Relaxed structures: I-4 Ni3P(101) on Pbcn AlTaO4(010)

1 cell of Ni3P(101) on 2 of AlTaO4(010), with [1-1-1] along [10-1]; the film is strained by +0.9% and −3.5% in the plane and +1.6% along its normal. The learned potential PET-MAD placed the film on the substrate, for up to three pairs of terminations. DFT then relaxed up to 6 Å on each side of the interface, with the rest of the substrate held and the rest of the film rigid, and the same atoms of each slab alone.

The interface (16 Al, 36 Ni, 64 O, 12 P and 16 Ta atoms), relaxed in r2SCAN+rVV10:
144
Lattice="4.4625 4.7488 0 -4.4625 4.7488 0 0 0 48" pbc="T T F"
O -1.179 2.503 6.911
O -3.282 4.622 6.91
O 1.18 4.622 6.91
O -1.179 7.251 6.911
Al 0 1.188 7.272
Al 0 5.936 7.272
Ta -2.231 3.562 8.093
Ta 2.231 3.562 8.093
O 0.964 2.085 8.452
O -0.965 5.04 8.453
O 3.498 5.04 8.453
O 0.964 6.834 8.452
O -1.238 2.721 9.831
O -3.224 4.404 9.831
O 1.238 4.404 9.831
O -1.238 7.47 9.831
Ta -0.001 1.187 10.132
Ta -0.001 5.936 10.132
Al -2.232 3.561 11.199
Al 2.231 3.561 11.199
O 1.19 2.018 11.337
O -1.188 5.104 11.339
O 3.275 5.104 11.339
O 1.19 6.766 11.337
O -1.193 2.737 12.616
O -3.27 4.386 12.616
O 1.193 4.386 12.616
O -1.193 7.486 12.616
Al -2.231 5.936 12.704
Al 2.231 5.936 12.704
Ta 0 3.562 13.867
Ta 0 8.31 13.867
O 1.221 1.987 14.081
O -1.221 5.136 14.081
O 3.242 5.136 14.081
O 1.221 6.736 14.081
O -1.01 2.762 15.495
O -3.452 4.362 15.495
O 1.01 4.362 15.495
O -1.01 7.51 15.495
Ta -2.231 5.936 15.709
Ta 2.231 5.936 15.709
Al 0 3.562 16.873
Al 0 8.31 16.873
O 1.039 2.011 16.96
O -1.039 5.112 16.96
O 3.424 5.112 16.96
O 1.039 6.76 16.96
O -1.039 2.737 18.246
O -3.424 4.386 18.246
O 1.039 4.386 18.246
O -1.039 7.486 18.246
Al 0 1.187 18.333
Al 0 5.936 18.333
Ta -2.231 3.562 19.497
Ta 2.231 3.562 19.497
O 1.01 1.987 19.711
O -1.01 5.136 19.711
O 3.452 5.136 19.711
O 1.01 6.736 19.711
O -1.221 2.762 21.124
O -3.242 4.362 21.124
O 1.221 4.362 21.124
O -1.221 7.51 21.124
Ta 0 1.187 21.338
Ta 0 5.936 21.338
Al -2.231 3.562 22.502
Al 2.231 3.562 22.502
O 1.193 2.011 22.59
O -1.193 5.112 22.59
O 3.27 5.112 22.59
O 1.193 6.76 22.59
O -1.186 2.736 23.868
O -3.272 4.386 23.88
O 1.192 4.39 23.87
O -1.183 7.489 23.879
Al -2.232 5.938 23.981
Al 2.239 5.935 23.975
Ta -0.004 3.572 25.105
Ta 0.011 8.298 25.126
O 1.23 2.015 25.34
O -1.227 5.127 25.338
O 1.254 6.754 25.348
O 3.232 5.112 25.351
O -0.955 2.693 26.768
O -3.495 4.424 26.783
O 0.932 4.455 26.752
O -0.903 7.446 26.78
Ta 2.247 5.915 26.998
Ta -2.232 5.96 27.015
Al -0.035 3.593 28.056
Al 0.054 8.299 28.093
O 1.293 2.322 28.201
O -1.247 4.93 28.241
O 3.336 4.928 28.226
O 1.181 6.885 28.266
Ni 0.72 6.015 29.993
Ni 1.537 3.392 30.113
Ni 3.251 5.279 30.161
P -0.607 2.62 30.348
Ni -1.697 4.513 30.523
P -1.295 6.712 30.624
Ni 0.256 8.242 31.031
Ni 0.963 1.258 31.18
P 1.689 4.953 31.643
Ni 2.251 7.047 31.807
Ni 0.065 3.465 32.292
Ni -0.225 5.91 32.324
Ni 2.454 2.97 32.494
Ni 3.768 5.001 32.72
Ni -2.431 4.547 32.877
P 0.858 1.623 33.365
Ni 0.601 7.633 33.845
Ni 1.548 5.235 33.917
Ni -1.249 2.397 34.087
P -0.631 4.517 34.153
P 3.185 3.797 34.516
Ni -1.682 6.345 34.536
Ni 0.958 3.154 35.045
Ni 0.273 0.512 35.128
P 1.682 6.784 35.603
Ni -2.185 4.096 35.732
Ni 0.051 5.277 36.161
Ni -0.242 7.732 36.271
Ni 2.446 4.817 36.392
Ni -0.71 2.108 36.677
Ni -2.459 6.381 36.867
P 0.852 3.468 37.279
Ni -3.848 4.71 37.797
Ni 1.548 7.128 37.848
Ni -1.28 4.234 38.024
P -0.614 6.347 38.073
Ni 2.818 3.44 38.422
P 3.199 5.646 38.443
Ni 0.973 5.005 38.864
Ni 0.274 2.365 39.063
Ni -2.183 5.974 39.608
P -2.8 3.882 39.743
Ni 0.003 7.073 40.093
Ni 4.194 4.789 40.16
Ni 2.443 6.61 40.252
Ni -0.694 4.048 40.469
Ni 2.011 3.585 40.629
P 0.889 5.326 41.171

The strained slab of I-4 Ni3P(101) alone (36 Ni and 12 P atoms), relaxed in r2SCAN+rVV10:
48
Lattice="4.4625 4.7488 0 -4.4625 4.7488 0 0 0 25.6" pbc="T T F"
Ni 0.739 5.94 7.247
Ni 1.559 3.452 7.301
P -0.497 2.59 7.372
Ni 3.366 5.269 7.461
P -1.258 6.733 7.624
Ni -1.5 4.49 7.788
Ni 1.093 1.25 8.281
Ni 0.298 8.194 8.328
P 1.745 4.966 8.85
Ni -2.124 2.31 8.926
Ni 0.124 3.442 9.429
Ni -0.234 5.898 9.521
Ni 2.543 2.978 9.641
Ni 3.84 5.028 9.932
Ni -2.413 4.543 10.067
P 0.932 1.649 10.501
Ni 0.635 7.63 10.997
Ni 1.604 5.249 11.089
Ni -1.204 2.421 11.235
P -0.579 4.529 11.305
P 3.232 3.806 11.69
Ni -1.642 6.357 11.711
Ni 1.001 3.17 12.207
Ni 0.332 0.536 12.288
P 1.735 6.801 12.764
Ni -2.131 4.112 12.893
Ni 0.105 5.294 13.322
Ni -0.188 7.748 13.432
Ni 2.5 4.833 13.553
Ni -0.656 2.125 13.838
Ni -2.405 6.397 14.028
P 0.906 3.484 14.441
Ni -3.794 4.726 14.958
Ni 1.601 7.145 15.009
Ni -1.227 4.25 15.185
P -0.561 6.363 15.234
Ni 2.871 3.456 15.583
P 3.253 5.662 15.604
Ni 1.027 5.021 16.025
Ni 0.328 2.381 16.224
Ni -2.129 5.99 16.769
P -2.746 3.898 16.904
Ni 4.247 4.806 17.322
Ni 0.056 7.09 17.254
Ni 2.496 6.626 17.413
Ni -0.64 4.064 17.63
Ni 2.064 3.601 17.79
P 0.943 5.342 18.332

The interface (16 Al, 36 Ni, 64 O, 12 P and 16 Ta atoms), relaxed in r2SCAN+rVV10:
144
Lattice="4.4625 4.7488 0 -4.4625 4.7488 0 0 0 48" pbc="T T F"
O -1.179 2.503 7.024
O -3.282 4.622 7.023
O 1.18 4.622 7.023
O -1.179 7.251 7.024
Al 0 1.188 7.385
Al 0 5.936 7.385
Ta -2.231 3.562 8.205
Ta 2.231 3.562 8.205
O 0.964 2.085 8.564
O -0.965 5.04 8.565
O 3.498 5.04 8.565
O 0.964 6.834 8.564
O -1.238 2.721 9.943
O -3.224 4.404 9.943
O 1.238 4.404 9.943
O -1.238 7.47 9.943
Ta -0.001 1.187 10.244
Ta -0.001 5.936 10.244
Al -2.232 3.561 11.311
Al 2.231 3.561 11.311
O 1.19 2.018 11.449
O 1.19 6.766 11.449
O -1.188 5.104 11.451
O 3.275 5.104 11.451
O -1.193 2.737 12.729
O -3.27 4.386 12.729
O 1.193 4.386 12.729
O -1.193 7.486 12.729
Al -2.231 5.936 12.816
Al 2.231 5.936 12.816
Ta 0 3.562 13.98
Ta 0 8.31 13.98
O 1.221 1.987 14.194
O -1.221 5.136 14.194
O 3.242 5.136 14.194
O 1.221 6.736 14.194
O -1.01 2.762 15.607
O -3.452 4.362 15.607
O 1.01 4.362 15.607
O -1.01 7.51 15.607
Ta -2.231 5.936 15.821
Ta 2.231 5.936 15.821
Al 0 3.562 16.985
Al 0 8.31 16.985
O 1.039 2.011 17.072
O -1.039 5.112 17.072
O 3.424 5.112 17.072
O 1.039 6.76 17.072
Al 0 1.187 18.446
O -1.039 2.737 18.358
O -3.424 4.386 18.358
O 1.039 4.386 18.358
Al 0 5.936 18.446
O -1.039 7.486 18.358
Ta -2.231 3.562 19.609
Ta 2.231 3.562 19.609
O 1.01 1.987 19.823
O -1.01 5.136 19.823
O 3.452 5.136 19.823
O 1.01 6.736 19.823
O -1.221 2.762 21.237
O -3.242 4.362 21.237
O 1.221 4.362 21.237
O -1.221 7.51 21.237
Ta 0 1.187 21.451
Ta 0 5.936 21.451
Al -2.231 3.562 22.614
Al 2.231 3.562 22.614
O 1.193 2.011 22.702
O -1.193 5.112 22.702
O 3.27 5.112 22.702
O 1.193 6.76 22.702
O -1.196 2.733 23.98
O -3.275 4.38 24.006
O 1.185 4.386 23.978
O -1.186 7.492 24
Al -2.231 5.935 24.102
Al 2.226 5.933 24.071
Ta 0.001 3.547 25.214
Ta 0.011 8.291 25.258
O 1.222 2.007 25.447
O 3.222 5.124 25.445
O 1.216 6.731 25.448
O -1.224 5.124 25.464
O -0.989 2.689 26.853
O -3.515 4.419 26.909
O 0.975 4.372 26.889
O -0.977 7.502 26.92
Ta -2.212 5.933 27.145
Ta 2.244 5.877 27.07
Al -0.064 3.534 28.157
O -1.11 5.009 28.292
O 1.146 6.897 28.269
Al 0.012 8.319 28.259
O 1.14 2.159 28.36
O 3.296 4.973 28.409
Ni 0.364 1.106 29.946
Ni 1.985 6.306 29.862
P -0.88 2.974 30.432
Ni 3.344 4.218 30.924
Ni -2.976 3.771 30.975
Ni -0.248 6.669 30.98
P -2.315 5.881 31.121
P 1.349 5.114 31.52
Ni 1.038 2.964 31.558
Ni -0.818 4.522 32.042
Ni -1.497 1.807 32.141
P -0.037 8.139 32.608
Ni 0.568 0.698 32.713
Ni -1.691 6.647 33.187
Ni 2.454 4.331 33.293
Ni 0.693 6.145 33.425
Ni -2.454 3.434 33.689
Ni 0.226 2.991 33.878
P -0.917 4.828 34.317
Ni -1.197 1.311 34.778
Ni -0.219 8.427 34.876
Ni -3.014 5.593 35.013
P 2.061 2.956 35.085
Ni 1.003 4.789 35.5
P 1.4 6.982 35.465
Ni -0.814 6.349 36.013
Ni -1.497 3.691 36.083
P -0.103 0.481 36.529
Ni 0.505 2.537 36.683
Ni 2.738 3.718 37.103
Ni 2.423 6.158 37.213
Ni 0.68 8.011 37.327
Ni -2.466 5.302 37.607
Ni 0.233 4.84 37.822
P -0.917 6.7 38.273
Ni -0.214 0.804 38.718
Ni -1.193 3.15 38.683
Ni 1.447 2.652 39.001
P 2.09 4.78 39.025
P -3.079 4.074 39.378
Ni 1.006 6.648 39.426
Ni -0.789 8.225 39.886
Ni -1.475 5.551 39.968
Ni 0.517 4.406 40.472
P -0.108 2.38 40.579
Ni 2.794 5.655 40.834
Ni -1.973 3.362 41.048
Ni -3.683 5.248 41.027

The strained slab of I-4 Ni3P(101) alone (36 Ni and 12 P atoms), relaxed in r2SCAN+rVV10:
48
Lattice="4.4625 4.7488 0 -4.4625 4.7488 0 0 0 25.6" pbc="T T F"
Ni 1.977 6.233 7.209
Ni 0.107 1.053 7.531
P -0.989 2.897 7.691
Ni 3.169 4.082 8.22
Ni -3.029 3.725 8.296
P -2.361 5.88 8.332
Ni -0.264 6.609 8.298
Ni 0.946 2.918 8.836
P 1.278 5.065 8.794
Ni -0.892 4.475 9.315
Ni -1.538 1.782 9.513
P -0.091 8.108 9.885
Ni 0.526 0.655 10.034
Ni -1.75 6.606 10.44
Ni 2.379 4.282 10.591
Ni 0.639 6.113 10.726
Ni -2.507 3.41 10.991
Ni 0.177 2.961 11.173
P -0.964 4.801 11.597
Ni 3.221 6.023 12.08
Ni -0.26 8.397 12.165
Ni -3.047 5.566 12.311
P 2.023 2.922 12.373
Ni 0.964 4.757 12.791
P 1.356 6.949 12.757
Ni -0.853 6.317 13.304
Ni -1.537 3.66 13.374
P -0.142 0.45 13.82
Ni 0.466 2.506 13.974
Ni 2.699 3.686 14.394
Ni 2.384 6.126 14.504
Ni 0.641 7.979 14.617
Ni -2.505 5.27 14.898
Ni 0.194 4.808 15.113
P -0.956 6.668 15.564
Ni -0.253 0.773 16.009
Ni -1.232 3.119 15.974
Ni 1.408 2.62 16.291
P 2.051 4.749 16.316
P -3.119 4.043 16.669
Ni 0.967 6.616 16.717
Ni -0.828 8.193 17.177
Ni -1.514 5.519 17.259
Ni 0.478 4.374 17.763
P -0.148 2.348 17.87
Ni 2.755 5.624 18.125
Ni -2.012 3.33 18.339
Ni -3.722 5.216 18.318

The interface (16 Al, 36 Ni, 64 O, 12 P and 16 Ta atoms), relaxed in r2SCAN+rVV10:
144
Lattice="4.4625 4.7488 0 -4.4625 4.7488 0 0 0 48" pbc="T T F"
O -1.179 2.503 7.063
O -3.282 4.622 7.062
O 1.18 4.622 7.062
O -1.179 7.251 7.063
Al 0 1.188 7.424
Al 0 5.936 7.424
Ta -2.231 3.562 8.244
Ta 2.231 3.562 8.244
O 0.964 2.085 8.603
O -0.965 5.04 8.604
O 3.498 5.04 8.604
O 0.964 6.834 8.603
O -1.238 2.721 9.982
O -3.224 4.404 9.983
O 1.238 4.404 9.983
O -1.238 7.47 9.982
Ta -0.001 1.187 10.284
Ta -0.001 5.936 10.284
Al -2.232 3.561 11.35
Al 2.231 3.561 11.35
O 1.19 2.018 11.489
O -1.188 5.104 11.49
O 3.275 5.104 11.49
O 1.19 6.766 11.489
O -1.193 2.737 12.768
O -3.27 4.386 12.768
O 1.193 4.386 12.768
O -1.193 7.486 12.768
Al -2.231 5.936 12.855
Al 2.231 5.936 12.855
Ta 0 3.562 14.019
Ta 0 8.31 14.019
O 1.221 1.987 14.233
O -1.221 5.136 14.233
O 3.242 5.136 14.233
O 1.221 6.736 14.233
O -1.01 2.762 15.646
O -3.452 4.362 15.646
O 1.01 4.362 15.646
O -1.01 7.51 15.646
Ta -2.231 5.936 15.86
Ta 2.231 5.936 15.86
Al 0 3.562 17.024
Al 0 8.31 17.024
O 1.039 2.011 17.112
O -1.039 5.112 17.112
O 3.424 5.112 17.112
O 1.039 6.76 17.112
O -1.039 2.737 18.397
O -3.424 4.386 18.397
O 1.039 4.386 18.397
O -1.039 7.486 18.397
Al 0 1.187 18.485
Al 0 5.936 18.485
Ta -2.231 3.562 19.649
Ta 2.231 3.562 19.649
O 1.01 1.987 19.863
O -1.01 5.136 19.863
O 3.452 5.136 19.863
O 1.01 6.736 19.863
O -1.221 2.762 21.276
O -3.242 4.362 21.276
O 1.221 4.362 21.276
O -1.221 7.51 21.276
Ta 0 1.187 21.49
Ta 0 5.936 21.49
O 1.193 2.011 22.741
Al -2.231 3.562 22.654
Al 2.231 3.562 22.654
O -1.193 5.112 22.741
O 3.27 5.112 22.741
O 1.193 6.76 22.741
O -1.192 2.741 24.037
O -3.27 4.393 24.012
O 1.182 4.383 24.035
O -1.193 7.482 24.014
Al -2.232 5.934 24.121
Al 2.231 5.938 24.147
Ta 0.007 8.302 25.24
Ta 0.01 3.553 25.281
O 1.225 2 25.494
O -1.238 5.123 25.505
O 3.234 5.119 25.501
O 1.224 6.759 25.5
O -3.493 4.433 26.907
O 0.955 4.387 26.909
O -0.979 7.474 26.876
O -0.967 2.704 26.982
Ta -2.207 5.939 27.138
Ta 2.243 5.9 27.205
Al 0 8.299 28.161
Al -0.001 3.589 28.251
O 1.087 6.825 28.343
O 1.225 2.229 28.41
O 3.217 4.86 28.433
O -1.075 5.071 28.388
P -3.16 4.299 30.106
Ni 0.85 1.665 30.186
Ni -1.194 5.246 30.512
Ni -1.487 2.832 30.56
Ni 0.493 7.108 30.749
Ni 3.632 4.41 30.924
Ni 0.87 3.954 31.107
P 2.062 5.774 31.479
Ni -2.062 7.081 32.045
Ni -3.03 4.712 32.242
Ni -0.248 1.801 32.35
P -0.88 3.947 32.372
P -0.215 7.984 32.702
Ni 0.184 5.765 32.781
Ni 2.665 4.716 33.318
Ni 2.01 7.332 33.266
P 1.296 1.512 33.846
Ni 0.669 3.553 33.978
Ni -1.57 4.737 34.394
Ni -1.248 7.188 34.488
Ni -3.963 4.245 34.609
Ni -0.813 1.542 34.915
Ni 0.956 5.856 35.093
P -2.349 2.943 35.539
Ni 2.386 4.174 35.995
Ni 1.421 1.79 36.079
Ni -0.261 3.709 36.248
P -0.873 5.811 36.3
P -0.206 0.338 36.671
Ni 0.189 7.644 36.703
Ni -2.467 4.453 37.23
Ni 2.685 6.566 37.29
P 1.292 3.337 37.752
Ni 0.698 5.394 37.919
Ni -1.559 6.588 38.269
Ni 3.217 4.262 38.4
Ni 0.487 1.386 38.492
Ni -0.774 3.441 38.834
Ni 0.9 7.653 39.09
P -2.378 4.799 39.437
Ni 2.505 6.06 39.808
Ni 1.397 3.773 39.954
Ni -0.29 5.607 40.148
P -0.953 7.715 40.332
Ni -4.341 4.79 40.552
P -0.197 2.278 40.723
Ni -2.554 6.36 40.891
Ni -1.929 3.545 41.036

The strained slab of I-4 Ni3P(101) alone (36 Ni and 12 P atoms), relaxed in r2SCAN+rVV10:
48
Lattice="4.4625 4.7488 0 -4.4625 4.7488 0 0 0 25.6" pbc="T T F"
P -3.109 4.287 7.229
Ni 0.903 1.589 7.62
Ni -1.493 2.829 7.847
Ni -1.25 5.295 8.017
Ni 0.505 7.206 8.144
Ni 3.709 4.521 8.298
Ni 0.855 3.929 8.468
P 2.021 5.771 8.719
Ni -2.074 7.117 9.402
Ni -3.066 4.678 9.558
Ni -0.264 1.827 9.693
P -0.909 3.926 9.71
Ni 0.173 5.761 10.115
P -0.229 8.005 10.066
Ni 2.629 4.74 10.616
Ni 1.985 7.315 10.608
P 1.286 1.489 11.17
Ni 0.661 3.541 11.315
Ni -1.576 4.719 11.72
Ni -1.264 7.174 11.818
Ni -3.973 4.242 11.956
Ni -0.829 1.53 12.24
Ni 0.946 5.836 12.435
P -2.367 2.926 12.869
Ni 2.367 4.157 13.325
Ni 1.402 1.773 13.409
Ni -0.279 3.692 13.578
P -0.892 5.794 13.629
P -0.224 0.321 14.001
Ni 0.17 7.627 14.033
Ni -2.486 4.436 14.56
Ni 2.666 6.549 14.62
P 1.273 3.32 15.082
Ni 0.679 5.377 15.248
Ni -1.578 6.571 15.599
Ni 3.198 4.245 15.73
Ni 0.468 1.369 15.821
Ni -0.793 3.424 16.164
Ni 0.882 7.636 16.419
P -2.396 4.782 16.767
Ni 2.486 6.043 17.138
Ni 1.378 3.756 17.284
Ni -0.309 5.59 17.478
P -0.971 7.698 17.661
Ni -4.359 4.772 17.882
P -0.216 2.261 18.053
Ni -2.572 6.343 18.221
Ni -1.947 3.528 18.366
